Relaxed point defects in HfMgAg2O4 (C2/c)

Each is one defect in a periodic cell, named by the atoms that it adds and removes. Nearby atoms may have rearranged, and its site needn't be the most stable one. Unless it was free, the lattice is the bulk crystal's, which may come from another functional.

Hf in place of one O atom (Ag20Hf11Mg10O39, charge +1, atomic moments summing to 0.7 μB), loosely relaxed in r2SCAN:
80
Lattice="-8.0797 -3.1679 5.2279 3.3582 -3.1679 10.5035 -6.5058 9.5038 -0.0159" pbc="T T T"
Hf -0.89 0.779 1.122
Ag -3.713 2.497 1.344
Mg -6.922 7.116 1.288
O -1.762 2.495 1.91
O -1.788 -0.799 1.982
O -6.432 0.81 3.328
O -6.438 3.939 3.318
O -6.463 7.112 3.283
Ag -10.846 6.93 3.743
Ag -4.433 0.82 3.824
Ag -4.436 6.949 3.785
Hf -7.663 2.335 3.871
Ag -4.424 3.982 3.932
Mg -7.685 5.563 3.9
Hf -1.093 -0.914 4.006
Mg -1.525 2.327 3.954
O -8.928 0.799 4.411
O -8.937 3.918 4.515
O -2.378 4.029 4.465
O -8.882 7.156 4.509
O -2.477 0.681 4.553
Ag -4.79 -0.973 5.874
O -7.243 2.355 5.921
O -7.167 5.517 5.931
O -0.703 -0.754 6.002
O -14 5.718 5.951
O -7.44 -0.834 6.184
Mg -8.679 0.837 6.36
Ag -11.715 2.402 6.522
Hf -8.419 4.059 6.534
Ag -5.193 5.52 6.513
Mg -1.943 -2.409 6.59
Hf -1.947 0.887 6.613
Ag -5.237 2.282 6.593
Mg -1.962 3.948 6.562
Ag 1.227 -0.835 6.819
Ag -11.766 6.031 7.02
O -3.218 2.377 7.115
O -9.629 5.483 7.126
O -3.094 -0.719 7.222
O -9.668 2.37 7.192
O -3.218 5.577 7.159
Hf -6.652 -1.181 7.909
O -8.211 -2.218 8.406
O -1.453 -2.348 8.599
O -1.457 0.853 8.622
O -7.972 3.939 8.598
Ag 0.48 -2.378 9.13
Hf -2.71 -0.824 9.21
Ag -6.36 1.155 9.227
Hf -9.266 2.425 9.226
Mg -2.773 2.413 9.179
Ag -5.971 3.995 9.167
Mg -9.191 5.62 9.156
O 2.47 -2.318 9.626
Ag -5.848 -3.094 9.745
O -4.001 0.769 9.75
O -10.493 3.906 9.747
O -4.002 3.996 9.737
O -3.834 -2.31 9.814
O -8.832 -0.8 11.124
O -2.31 -4.003 11.223
O -8.815 2.421 11.236
O -2.291 2.404 11.233
O -2.294 -0.691 11.275
Ag -6.777 -0.797 11.569
Hf -3.587 0.911 11.747
Ag -0.375 -4.003 11.817
Mg -3.492 -2.363 11.802
Ag -6.803 2.353 11.801
Hf -10.084 4.055 11.821
O -4.792 -3.944 12.371
O -4.809 -0.73 12.369
O -4.827 2.38 12.373
O -9.561 0.82 13.839
O -9.586 3.937 13.821
Mg -4.313 -3.91 14.384
Ag -7.557 -2.308 14.402
Ag -7.571 0.753 14.395
Hf -10.774 2.298 14.437

Hf in place of one O atom (Ag20Hf11Mg10O39, charge +5, atomic moments summing to 0.6 μB), loosely relaxed in r2SCAN:
80
Lattice="-8.0797 -3.1679 5.2279 3.3582 -3.1679 10.5035 -6.5058 9.5038 -0.0159" pbc="T T T"
Hf -0.52 0.876 1.092
Ag -3.624 2.484 1.27
Ag -3.671 5.546 1.281
Mg -6.903 7.134 1.261
O -1.619 -0.674 1.944
O -1.637 2.357 1.851
O -6.479 3.92 3.276
O -6.499 7.132 3.327
O -6.299 0.813 3.441
Mg -1.438 2.528 3.772
Ag -4.475 3.979 3.918
Mg -7.744 5.483 3.902
Ag -11.083 7.142 3.899
Ag -4.506 7.187 3.87
Hf -1.356 -1.061 3.966
Ag -4.245 0.833 4.013
Hf -7.618 2.297 4.001
O -8.885 0.801 4.469
O -2.111 0.835 4.529
O -8.968 3.835 4.49
O -9.096 7.026 4.452
O -2.476 4.001 4.559
O -7.316 5.481 5.938
O -13.791 5.614 5.864
O -0.834 -1.039 5.951
O -7.224 -0.852 5.976
O -7.179 2.404 5.995
Ag -11.773 5.473 6.436
Ag -5.204 -0.72 6.467
Ag -5.088 2.316 6.524
Hf -8.546 4.003 6.53
Mg -2.294 4.079 6.535
Ag -5.339 5.316 6.502
Mg -2.109 -2.493 6.583
Hf -1.686 0.745 6.618
Mg -8.43 0.763 6.554
Ag 1.08 -1.49 6.738
O -2.987 2.275 6.984
O -3.189 -0.694 7.103
O -9.744 2.352 7.143
O -9.826 5.466 7.128
O -3.352 5.671 7.108
Ag -6.368 -2.432 8.457
O -8.047 3.906 8.573
O -1.693 -2.395 8.662
O -1.493 0.685 8.66
O -8.077 0.755 8.666
Hf -2.867 -0.831 9.143
Ag -6.064 0.76 9.136
Mg -2.74 2.399 9.112
Ag -6.023 3.934 9.132
Mg -9.326 5.524 9.145
Hf -2.775 5.455 9.121
Hf -9.283 2.334 9.153
Ag 0.31 -2.463 9.261
Ag 0.527 0.745 9.291
O 2.402 -2.382 9.675
O -4.069 0.795 9.741
O -10.581 3.95 9.73
O -4.027 3.984 9.676
O -4.332 -2.215 9.895
O -2.308 -3.97 11.207
O -2.269 -0.666 11.157
O -2.303 2.4 11.175
O -8.862 2.495 11.225
Hf -5.774 -2.191 11.298
O -7.765 -1.768 11.449
Ag -7.501 0.34 11.695
Hf -10.119 4.077 11.736
Ag -0.284 -3.837 11.8
Hf -3.544 0.964 11.758
Ag -6.792 2.827 11.809
Mg -2.937 -2.3 11.992
O -4.95 -3.771 12.239
O -4.779 -0.88 12.349
O -4.83 2.398 12.342
O -9.6 0.852 13.712
O -9.715 4.014 13.754
Mg -4.283 -3.878 14.433
Ag -7.636 0.785 14.45

Hf in place of one O atom (Ag20Hf11Mg10O39, charge -5, atomic moments summing to 0.7 μB), loosely relaxed in r2SCAN:
80
Lattice="-8.0797 -3.1679 5.2279 3.3582 -3.1679 10.5035 -6.5058 9.5038 -0.0159" pbc="T T T"
Hf -0.762 0.845 0.937
Mg -6.795 7.077 1.246
Ag -3.596 2.468 1.275
Ag -3.685 5.416 1.272
O -1.534 2.379 1.946
O -1.434 -0.748 1.989
O -6.319 3.945 3.242
O -6.342 7.008 3.241
O -6.211 0.81 3.362
Ag -4.252 0.772 3.706
Ag -10.756 6.969 3.824
Hf -0.933 -1.012 3.921
Hf -7.572 2.248 3.891
Ag -4.367 4.002 3.877
Mg -7.542 5.508 3.857
O -2.312 0.734 4.251
Ag -11.171 3.936 4.426
O -8.749 3.93 4.4
O -8.672 0.762 4.525
O -2.397 3.983 4.472
O -8.797 7.119 4.468
O -13.795 5.586 5.826
O -7.313 -0.939 5.913
O -0.966 2.126 5.936
O -7.242 5.535 5.947
O -0.956 -0.542 5.973
O -7.233 2.433 5.982
Hf -2.549 0.82 6.358
Hf -8.519 4.05 6.428
Mg -1.989 -2.409 6.504
Ag -5.413 -0.934 6.518
Mg -8.383 0.746 6.529
Ag -5.312 2.579 6.541
Ag -5.217 5.667 6.512
Ag -11.847 5.589 6.612
O -3.448 -0.904 6.978
O -9.747 2.414 7.046
O -3.375 2.518 7.011
O -9.807 5.501 6.991
O -3.143 5.574 7.033
Ag 1.437 -1.249 7.661
O -1.839 0.738 8.252
O -1.689 -2.358 8.437
O -8.008 0.919 8.504
O -8.038 3.967 8.464
Ag -6.615 -2.35 8.732
Hf -2.892 -0.901 9.088
Mg -9.235 -0.686 9.109
Hf -9.242 2.347 9.082
Mg -2.821 2.361 9.068
Hf -2.677 5.413 9.059
Mg -9.367 5.589 9.06
Ag -6.034 4.144 9.159
O -4.066 -2.373 9.703
Ag 0.13 -2.392 9.703
O -4.07 0.792 9.688
O -10.525 3.928 9.683
O -4.013 4 9.714
Ag -6.356 0.055 9.971
Ag -12.708 4.807 10.06
O -2.272 -0.711 11.042
O -2.229 -4.009 11.061
O -2.29 2.309 11.116
O -8.756 2.407 11.089
Hf -7.529 -2.319 11.364
Ag -6.714 2.481 11.638
Mg -3.411 -2.41 11.695
Mg -10.01 0.759 11.71
Hf -3.615 0.832 11.668
Hf -10 4.056 11.678
Ag -0.212 -4.032 11.824
O -4.729 2.396 12.332
O -4.458 -3.911 12.443
O -4.514 -0.872 12.403
Ag -6.718 -0.071 12.674
O -9.671 0.707 13.681
O -9.362 3.783 13.709
Ag -7.575 -2.176 14.325
Mg -4.061 -3.947 14.389
O -5.333 -5.547 14.668

Hf in place of one Ag atom (Ag19Hf11Mg10O40, charge +3), loosely relaxed in r2SCAN:
80
Lattice="-8.0797 -3.1679 5.2279 3.3582 -3.1679 10.5035 -6.5058 9.5038 -0.0159" pbc="T T T"
Ag -3.628 2.359 1.335
Ag -3.646 5.538 1.263
Mg -6.872 7.115 1.271
O -1.598 -0.718 1.909
O -1.594 2.3 1.935
O -6.42 0.806 3.348
O -6.428 3.902 3.301
O -6.402 7.166 3.359
Hf -1.283 -0.937 3.911
Ag -4.4 0.794 3.887
Hf -7.685 2.29 3.931
Ag -4.424 3.931 3.935
Mg -7.673 5.532 3.915
Ag -10.971 7.135 3.908
Ag -4.444 7.116 3.897
O -8.947 0.8 4.478
O -2.347 0.776 4.477
O -8.942 3.913 4.484
O -2.435 3.994 4.523
O -8.959 7.112 4.489
O -0.662 -0.744 5.92
O -7.221 2.413 5.943
O -13.699 5.578 5.909
O -7.194 -0.79 5.951
O -7.228 5.529 5.956
Hf -8.397 -2.287 6.506
Ag -5.191 -0.729 6.452
Mg -8.465 0.76 6.537
Hf -1.971 0.893 6.535
Ag -5.202 2.394 6.549
Hf -8.483 4.033 6.521
Ag -11.706 5.535 6.514
Ag -5.242 5.517 6.533
Mg -1.988 -2.425 6.556
Ag 1.173 -0.988 6.88
O -3.188 -0.742 7.087
O -9.73 2.401 7.117
O -3.186 2.376 7.099
O -9.738 5.52 7.114
O -3.236 5.627 7.119
O -1.571 -2.359 8.627
O -1.509 0.73 8.574
O -8.005 0.807 8.59
O -8.008 3.916 8.561
O -7.629 -2.487 8.653
Hf -2.772 -0.814 9.129
Ag -6.018 0.812 9.139
Hf -9.253 2.294 9.136
Mg -9.218 5.524 9.119
Hf -2.763 5.471 9.15
Mg -9.286 -0.712 9.163
Ag 0.488 0.774 9.246
Mg -2.752 2.428 9.157
Ag -5.999 3.942 9.178
Ag 0.429 -2.44 9.276
O -4.348 -2.288 9.591
O -4.024 0.766 9.743
O -10.55 3.961 9.714
O -4.004 3.993 9.738
O 2.487 -2.394 9.802
Hf -6.158 -2.784 9.864
O -2.323 -3.92 11.167
O -8.718 -0.82 11.187
O -2.318 -0.787 11.155
O -2.277 2.355 11.195
O -8.797 2.466 11.178
Ag -0.295 -3.925 11.786
Ag -6.782 -0.76 11.789
Mg -10.045 0.806 11.772
Hf -3.538 0.898 11.782
Ag -6.778 2.442 11.803
Hf -10.033 4.055 11.763
Mg -3.431 -2.364 11.874
O -4.849 -3.893 12.215
O -4.808 -0.774 12.352
O -4.777 2.381 12.376
O -9.572 0.838 13.797
O -9.627 3.985 13.782
Mg -4.329 -3.914 14.417
Ag -7.588 0.806 14.383

Hf in place of one Ag atom (Ag19Hf11Mg10O40, charge +2, atomic moments summing to 0.7 μB), loosely relaxed in r2SCAN:
80
Lattice="-8.0797 -3.1679 5.2279 3.3582 -3.1679 10.5035 -6.5058 9.5038 -0.0159" pbc="T T T"
Ag -3.644 2.371 1.33
Ag -3.652 5.539 1.279
Mg -6.884 7.101 1.28
O -1.639 -0.739 1.899
O -1.634 2.338 1.91
O -6.435 3.907 3.316
O -6.435 7.149 3.333
O -6.418 0.805 3.357
Hf -1.246 -0.93 3.912
Ag -4.417 0.784 3.903
Hf -7.682 2.286 3.934
Mg -1.228 2.435 3.92
Ag -4.431 3.948 3.943
Mg -7.672 5.54 3.917
Ag -10.95 7.12 3.923
O -8.931 0.795 4.5
O -2.388 0.764 4.488
O -8.943 3.911 4.498
O -2.439 3.986 4.52
O -8.952 7.121 4.501
O -0.702 -0.75 5.944
O -13.718 5.588 5.932
O -7.213 -0.819 5.973
O -7.221 2.411 5.956
O -7.227 5.524 5.959
Hf -8.494 -2.294 6.483
Mg -8.467 0.765 6.545
Hf -1.982 0.881 6.534
Hf -8.479 4.036 6.535
Mg -1.964 3.953 6.547
Ag -5.232 5.543 6.528
Mg -1.971 -2.416 6.558
Ag -5.233 -0.802 6.564
Ag -5.209 2.398 6.562
Ag -11.737 5.579 6.594
O -3.213 -0.753 7.129
O -9.729 2.408 7.126
O -3.205 2.362 7.12
O -9.743 5.525 7.124
O -3.223 5.599 7.135
O -7.833 -2.442 8.581
O -1.528 -2.372 8.604
O -1.487 0.742 8.574
O -8.012 0.798 8.591
O -8.002 3.917 8.568
Ag -6.018 0.703 9.147
Ag -12.526 4.024 9.138
Mg -9.231 5.542 9.145
Ag 0.477 -2.409 9.17
Hf -2.696 -0.83 9.158
Ag 0.514 0.769 9.228
Hf -9.261 2.298 9.154
Mg -2.758 2.411 9.164
Ag -5.995 3.943 9.185
Hf -2.74 5.456 9.159
Hf -6.084 -2.384 9.475
O -4.161 -2.336 9.649
O -10.518 3.934 9.739
O -3.998 3.983 9.747
O 2.494 -2.407 9.767
O -4.007 0.74 9.751
O -2.312 -3.94 11.188
O -8.763 -0.818 11.186
O -2.309 -0.789 11.19
O -2.284 2.344 11.202
O -8.791 2.432 11.192
Ag -6.791 -3.955 11.807
Ag -0.304 -3.932 11.769
Ag -6.797 -0.778 11.781
Hf -3.546 0.884 11.795
Ag -6.786 2.418 11.808
Hf -10.042 4.046 11.773
Mg -3.472 -2.392 11.858
O -4.803 -3.945 12.351
O -4.802 -0.778 12.371
O -4.792 2.36 12.373
O -9.567 0.811 13.81
O -9.59 3.941 13.805
Mg -4.316 -3.932 14.416
Ag -7.584 0.785 14.394

Hf in place of one Mg atom (Ag40Hf21Mg19O80, charge +2), relaxed in r2SCAN:
160
Lattice="1.5738 -12.6717 -5.2438 -11.4378 -6.3359 -5.2756 -3.3582 9.5038 -10.5035" pbc="T T T"
O -6.637 -5.583 -17.657
O -13.148 -5.519 -17.697
O -13.158 -2.436 -17.693
Ag -11.153 -11.894 -17.113
Ag -11.147 -8.722 -17.055
Hf -7.884 -7.214 -17.068
Ag -11.134 -5.55 -17.079
Mg -7.887 -3.938 -17.07
Ag -11.149 -2.399 -17.063
O -9.15 -8.694 -16.499
O -9.135 -5.582 -16.485
O -9.158 -2.369 -16.499
O -13.928 2.406 -15.059
O -7.422 -10.299 -15.041
O -7.43 -7.09 -15.034
O -7.431 -3.971 -15.031
O -13.938 -0.82 -15.047
O -7.445 -0.759 -15.042
Hf -8.67 -11.769 -14.498
Mg -8.685 -8.724 -14.456
Ag -11.944 -7.119 -14.471
Ag -5.446 -3.958 -14.46
Mg -8.689 -2.401 -14.456
Ag -11.941 -0.788 -14.48
Hf -8.693 0.875 -14.457
Ag -11.929 -10.281 -14.429
Ag -5.431 -7.113 -14.412
Hf -8.675 -5.457 -14.448
Ag -11.925 -3.947 -14.419
Hf -2.177 -2.426 -14.432
Ag -5.452 -0.808 -14.42
Ag -11.92 2.379 -14.439
O -9.941 -13.424 -13.88
O -9.933 -10.316 -13.876
O -9.938 -7.088 -13.869
O -9.932 -3.977 -13.872
O -9.939 -0.756 -13.864
O -3.409 -0.794 -13.883
O -9.935 2.363 -13.872
O -3.435 -7.14 -13.846
O -3.436 -3.929 -13.842
O -8.219 -11.917 -12.422
O -8.219 -8.697 -12.414
O -8.219 -5.585 -12.413
O -1.713 -5.524 -12.397
O -8.21 -2.363 -12.413
O -1.721 -2.402 -12.412
O -8.213 0.751 -12.421
O -8.213 3.973 -12.413
Mg -9.46 -16.642 -11.882
Hf -9.443 -13.493 -11.917
Mg -9.473 -10.255 -11.85
Ag -6.223 -8.725 -11.852
Ag -6.206 -11.888 -11.804
Hf -9.471 -7.213 -11.84
Mg -2.971 -7.107 -11.799
Ag -6.217 -5.561 -11.792
Hf -2.964 -4.064 -11.771
Mg -9.466 -3.937 -11.836
Ag -12.713 -2.39 -11.81
Ag -6.22 -2.4 -11.838
Hf -9.46 -0.885 -11.839
Mg -2.977 -0.805 -11.76
Ag -6.209 0.77 -11.803
Mg -9.464 2.405 -11.844
Ag -6.227 3.947 -11.841
Mg -2.963 5.577 -11.797
Ag -6.211 7.118 -11.792
Hf -2.995 2.343 -11.73
O -10.718 -2.36 -11.254
O -10.718 0.758 -11.256
O -4.198 0.802 -11.254
O -10.72 -11.94 -11.229
O -4.219 -8.754 -11.233
O -10.723 -8.703 -11.249
O -10.723 -5.582 -11.247
O -4.222 -5.528 -11.226
O -4.21 -2.417 -11.227
O -4.217 3.921 -11.222
O -4.215 7.149 -11.223
O -9.026 -16.632 -9.76
O -9.018 -13.473 -9.786
O -9.001 -10.314 -9.799
O -2.501 -10.255 -9.775
O -9.01 -7.089 -9.796
O -2.508 -7.142 -9.768
O -9.002 -3.971 -9.788
O -2.498 -3.922 -9.767
O -2.501 -0.808 -9.765
O -9.012 -0.749 -9.79
O -2.495 2.411 -9.766
Ag -6.984 -16.64 -9.222
Hf -10.257 -15.081 -9.209
Ag -6.979 -13.441 -9.173
Mg -3.743 -11.903 -9.185
Hf -10.259 -11.731 -9.21
Ag -7.001 -10.279 -9.234
Mg -10.255 -8.712 -9.221
Hf -3.767 -8.626 -9.196
Ag -7.005 -7.111 -9.18
Ag -0.513 -7.114 -9.223
Mg -3.76 -5.573 -9.176
Hf -10.249 -5.455 -9.23
Ag -7.006 -3.947 -9.222
Mg -10.252 -2.403 -9.228
Hf -3.761 -2.294 -9.168
Ag -7.005 -0.777 -9.176
Mg -3.758 0.759 -9.171
Ag -7.001 2.393 -9.223
Mg -3.75 7.08 -9.188
Hf -3.76 4.057 -9.145
O -4.994 -13.478 -8.606
O -5.005 -10.265 -8.611
O -11.512 -7.088 -8.628
O -5.014 -7.144 -8.611
O -11.51 -3.973 -8.633
O -5.003 -3.923 -8.603
O -5.01 -0.808 -8.611
O -4.995 2.413 -8.607
O -3.303 -8.751 -7.16
O -9.794 -8.704 -7.176
O -9.798 -5.584 -7.173
O -3.28 -11.859 -7.142
O -3.289 -5.531 -7.142
O -9.812 -2.362 -7.146
O -3.29 -2.416 -7.15
O -3.287 0.805 -7.146
O -3.285 3.925 -7.144
Ag -1.285 -11.893 -6.586
Hf -4.553 -10.387 -6.575
Ag -7.797 -8.731 -6.606
Ag -1.303 -8.718 -6.567
Hf -11.046 -7.227 -6.623
Mg -4.552 -7.108 -6.572
Ag -7.788 -5.564 -6.563
Ag -1.295 -5.566 -6.581
Hf -4.547 -4.051 -6.563
Ag -7.801 -2.397 -6.597
Mg -4.541 -0.773 -6.563
Ag -1.292 0.777 -6.584
Hf -4.542 2.28 -6.557
Ag -1.283 -2.387 -6.537
O 0.727 -11.907 -5.954
O -5.798 -8.755 -5.986
O -5.801 -5.53 -5.988
O -5.796 -2.417 -5.978
O -5.793 0.802 -5.984
O 0.711 -8.687 -5.948
O -4.081 -7.144 -4.533
O -4.074 -3.924 -4.534
O -4.07 -0.805 -4.528
Ag -2.097 -7.112 -3.967
Ag -2.079 -0.773 -3.971
Mg -5.326 -5.566 -3.949
Ag -2.076 -3.939 -3.915
Hf -5.313 -2.289 -3.944
Ag -2.069 2.39 -3.926
O -0.06 -7.14 -3.355
O -6.567 -3.922 -3.357
O -0.077 -3.975 -3.344

Mg in place of one Hf atom (Ag40Hf19Mg21O80, charge -2), relaxed in r2SCAN:
160
Lattice="1.5738 -12.6717 -5.2438 -11.4378 -6.3359 -5.2756 -3.3582 9.5038 -10.5035" pbc="T T T"
O -6.65 -5.59 -17.663
O -13.137 -5.51 -17.65
O -13.154 -2.411 -17.674
Ag -11.155 -11.891 -17.101
Ag -11.166 -8.717 -17.073
Hf -7.916 -7.219 -17.083
Ag -11.145 -5.572 -17.111
Mg -7.887 -3.939 -17.07
Ag -11.148 -2.388 -17.056
O -9.159 -8.7 -16.498
O -9.14 -5.579 -16.484
O -9.147 -2.363 -16.491
O -7.436 -10.312 -15.036
O -7.434 -7.095 -15.044
O -7.425 -3.974 -15.031
O -13.935 -0.815 -15.046
O -7.424 -0.752 -15.036
O -13.922 2.366 -15.05
Mg -8.692 -8.735 -14.457
Ag -11.94 -7.118 -14.497
Ag -5.416 -3.94 -14.472
Mg -8.676 -2.399 -14.45
Ag -11.942 -0.766 -14.484
Hf -8.685 0.876 -14.455
Hf -8.688 -11.798 -14.445
Ag -11.94 -10.282 -14.448
Ag -5.426 -7.103 -14.422
Hf -8.669 -5.458 -14.448
Ag -11.933 -3.947 -14.438
Mg -2.178 -2.302 -14.435
Ag -5.391 -0.79 -14.418
Ag -11.948 2.393 -14.433
O -9.931 -13.423 -13.866
O -9.939 -10.313 -13.873
O -3.434 -7.154 -13.855
O -9.932 -7.086 -13.868
O -9.933 -3.98 -13.872
O -3.444 -3.971 -13.854
O -9.933 -0.758 -13.865
O -9.938 2.355 -13.873
O -3.446 -0.797 -13.838
O -8.216 -11.914 -12.418
O -8.222 -8.699 -12.416
O -8.208 -5.586 -12.418
O -1.707 -5.549 -12.384
O -8.227 -2.365 -12.411
O -8.222 0.751 -12.417
O -8.225 3.974 -12.411
O -1.717 -2.416 -12.345
Ag -6.225 -8.723 -11.851
Hf -2.938 -3.994 -11.904
Ag -6.226 -2.395 -11.858
Mg -2.951 -0.806 -11.883
Mg -9.486 -16.648 -11.76
Hf -9.467 -13.571 -11.817
Ag -6.212 -11.898 -11.794
Mg -9.473 -10.277 -11.825
Hf -9.474 -7.212 -11.824
Mg -2.971 -7.081 -11.814
Ag -6.193 -5.545 -11.799
Mg -9.472 -3.945 -11.823
Ag -12.725 -2.387 -11.812
Hf -9.471 -0.881 -11.828
Ag -6.207 0.764 -11.81
Hf -2.97 2.273 -11.822
Mg -9.479 2.396 -11.833
Ag -6.224 3.944 -11.847
Mg -2.959 5.588 -11.818
Ag -6.214 7.115 -11.804
O -10.719 -5.585 -11.252
O -10.717 -11.917 -11.247
O -4.221 -8.754 -11.226
O -10.72 -8.698 -11.248
O -4.206 -5.521 -11.228
O -10.727 -2.36 -11.248
O -4.239 -2.424 -11.211
O -10.719 0.75 -11.242
O -4.22 0.807 -11.224
O -4.219 3.922 -11.227
O -4.224 7.121 -11.245
O -8.993 -16.636 -9.806
O -9.004 -13.421 -9.796
O -9.007 -10.31 -9.787
O -2.504 -10.259 -9.777
O -2.496 -7.156 -9.767
O -9 -7.088 -9.805
O -9.012 -3.982 -9.794
O -2.507 -3.923 -9.768
O -9.003 -0.754 -9.795
O -2.502 -0.802 -9.772
O -2.503 2.416 -9.776
Ag -7.048 -16.633 -9.225
Mg -10.259 -15.185 -9.206
Ag -7.002 -13.472 -9.173
Mg -3.746 -11.906 -9.186
Hf -10.256 -11.806 -9.205
Ag -7.012 -10.284 -9.217
Mg -10.265 -8.723 -9.181
Hf -3.756 -8.624 -9.193
Ag -6.999 -7.105 -9.177
Ag -0.5 -7.116 -9.205
Mg -3.744 -5.55 -9.22
Hf -10.277 -5.472 -9.183
Ag -7.017 -3.95 -9.226
Mg -10.259 -2.409 -9.2
Hf -3.733 -2.303 -9.216
Ag -6.994 -0.788 -9.173
Mg -3.751 0.761 -9.199
Ag -7.01 2.385 -9.229
Hf -3.751 4.054 -9.2
Mg -3.752 7.144 -9.193
O -5.001 -13.479 -8.607
O -5.003 -10.263 -8.601
O -11.504 -7.092 -8.633
O -5.002 -7.14 -8.613
O -11.508 -3.97 -8.627
O -5.013 -3.921 -8.596
O -4.999 -0.816 -8.606
O -5.007 2.409 -8.602
O -9.802 -8.686 -7.17
O -3.298 -8.749 -7.156
O -9.77 -5.592 -7.189
O -3.284 -5.532 -7.155
O -9.791 -2.361 -7.176
O -3.287 -2.419 -7.151
O -3.293 3.917 -7.155
O -3.28 -11.864 -7.145
O -3.286 0.807 -7.148
Ag -1.273 -11.885 -6.57
Hf -4.528 -10.386 -6.561
Ag -7.814 -8.715 -6.601
Mg -4.541 -7.105 -6.573
Ag -1.285 -5.562 -6.591
Hf -4.534 -4.047 -6.579
Ag -7.803 -2.41 -6.591
Mg -4.536 -0.779 -6.575
Ag -1.288 0.774 -6.586
Hf -4.538 2.29 -6.572
Ag -1.294 -8.739 -6.529
Hf -11.072 -7.164 -6.497
Ag -7.784 -5.562 -6.541
Ag -1.28 -2.391 -6.537
O 0.718 -11.921 -6.025
O -5.796 -8.756 -5.984
O 0.7 -8.679 -5.992
O -5.782 -5.532 -5.988
O -5.791 -2.42 -5.982
O -5.789 0.803 -5.986
O -4.075 -7.145 -4.53
O -4.079 -3.925 -4.531
O -4.074 -0.814 -4.527
Ag -2.073 -7.134 -3.964
Mg -5.334 -5.569 -3.951
Ag -2.073 -0.782 -3.952
Ag -2.071 -3.947 -3.916
Hf -5.332 -2.296 -3.949
Ag -2.07 2.387 -3.902
O -0.075 -3.986 -3.362
O -6.591 -3.923 -3.365
O -0.07 -7.084 -3.344
